Relaxed crystal structures

Zr4N (P2/m), relaxed in r2SCAN:
{"group": "P2/m", "cell": {"a": 7.747, "b": 3.273, "c": 7.648, "beta": 93.8}, "sites": [["Zr", "2m", 0.9705, 0, 0.2974], ["Zr", "2n", 0.1981, 0.5, 0.0345], ["Zr", "2n", 0.708, 0.5, 0.5292], ["Zr", "2m", 0.4693, 0, 0.7927], ["N", "1a", 0, 0, 0], ["N", "1f", 0, 0.5, 0.5]]}

Zr4N (P-3m1), relaxed in r2SCAN:
{"group": "P-3m1", "cell": {"a": 3.254, "c": 10.46}, "sites": [["Zr", "2d", "1/3", "2/3", 0.1236], ["Zr", "2d", "1/3", "2/3", 0.6228], ["N", "1a", 0, 0, 0]]}
